Relaxed point defects in BiSbTe3 (P2/m)

Each is one defect in a periodic cell, named by the atoms that it adds and removes. Nearby atoms may have rearranged, and its site needn't be the most stable one. Unless it was free, the lattice is the bulk crystal's, which may come from another functional.

Mn in place of one Sb atom (Bi10MnSb9Te30, charge +2, atomic moments summing to 2.7 μB), relaxed in HSE06:
50
Lattice="-7.5208 8.677 -0.001 5.0205 4.3385 10.4199 2.5003 8.677 -10.4188" pbc="T T T"
Sb 1.292 10.875 -8.46
Bi -2.532 13.029 -8.494
Te 0.112 13.046 -6.802
Te 0.084 8.701 -6.742
Te 3.685 10.839 -6.712
Te -3.917 15.198 -6.726
Te -1.149 6.535 -3.75
Te -5.098 13.023 -3.673
Te -1.159 15.166 -3.729
Te -1.084 10.867 -3.616
Te 2.383 12.948 -3.561
Te 2.33 8.753 -3.536
Bi -2.471 8.704 -2.072
Sb -6.263 10.81 -2.066
Bi -2.467 12.99 -2.052
Bi 5.011 12.979 -2.074
Sb 1.245 6.515 -1.982
Sb 1.283 15.124 -2.009
Bi -2.509 17.329 -2.049
Mn 1.237 10.855 -1.809
Te 0.059 8.768 -0.077
Te 3.629 10.854 -0.113
Te 0.077 12.908 -0.094
Te -0.007 4.319 0.004
Te -3.765 6.496 -0.033
Te 3.75 6.518 0.022
Te -3.756 10.825 0.002
Te 7.504 12.993 0.037
Te 3.767 15.192 -0.001
Te -0.007 17.359 0.017
Bi 2.492 4.359 1.997
Sb -1.219 6.519 2.008
Bi -5.025 8.699 1.985
Bi 2.498 8.67 2.017
Sb -1.23 10.85 2.016
Sb 6.287 10.912 2.008
Bi 2.488 13.003 2.02
Sb -1.238 15.217 2.08
Te -2.407 8.663 3.649
Te 1.187 6.496 3.723
Te 5.107 8.635 3.694
Te 1.199 10.835 3.743
Te -2.412 12.988 3.661
Te 1.21 15.188 3.705
Te 3.847 6.504 6.654
Te -0.08 8.684 6.745
Te -3.709 10.825 6.673
Te -0.085 13.01 6.727
Bi 2.549 8.67 8.358
Sb -1.251 10.788 8.42

Mn in place of one Sb atom (Bi10MnSb9Te30, charge -2, atomic moments summing to 4.1 μB), relaxed in HSE06:
50
Lattice="-7.5208 8.677 -0.001 5.0205 4.3385 10.4199 2.5003 8.677 -10.4188" pbc="T T T"
Sb 1.27 10.876 -8.492
Bi -2.539 13.045 -8.447
Te 0.105 8.67 -6.79
Te 0.106 13.013 -6.824
Te 3.679 10.846 -6.724
Te -3.85 15.189 -6.724
Te -1.16 6.523 -3.716
Te -1.176 15.173 -3.707
Te -1.14 10.848 -3.636
Te -5.093 13.049 -3.636
Te 2.38 8.728 -3.549
Te 2.364 12.959 -3.544
Sb 1.283 6.541 -1.996
Bi -2.475 8.704 -2.027
Sb -6.269 10.823 -1.99
Bi -2.479 12.976 -2.014
Bi 4.981 12.988 -2.02
Sb 1.253 15.113 -1.986
Bi -2.538 17.325 -2.018
Mn 1.205 10.841 -1.9
Te 0.002 4.328 0.001
Te -3.758 6.503 -0.007
Te 3.76 6.514 0.013
Te 0.036 8.749 -0.034
Te -3.764 10.839 -0.003
Te 3.725 10.842 -0.015
Te 0.052 12.926 -0.045
Te 3.764 15.184 -0.012
Te 0.005 17.364 0.002
Sb -1.244 6.521 1.948
Sb -1.223 10.852 1.947
Sb 6.287 10.88 1.932
Bi 2.505 4.353 1.998
Bi -5.03 8.684 1.998
Bi 2.511 8.677 1.999
Bi 2.517 13.017 2.005
Sb -1.218 15.204 1.978
Te -2.41 8.646 3.623
Te 5.133 8.653 3.62
Te -2.403 13.001 3.614
Te 1.184 6.497 3.693
Te 1.188 10.852 3.701
Te 1.195 15.193 3.683
Te 3.829 6.49 6.71
Te -3.693 10.828 6.71
Te -0.093 8.676 6.785
Te -0.088 13.037 6.78
Bi 2.535 8.67 8.399
Sb -1.27 10.808 8.457
Te -2.49 13.012 10.408
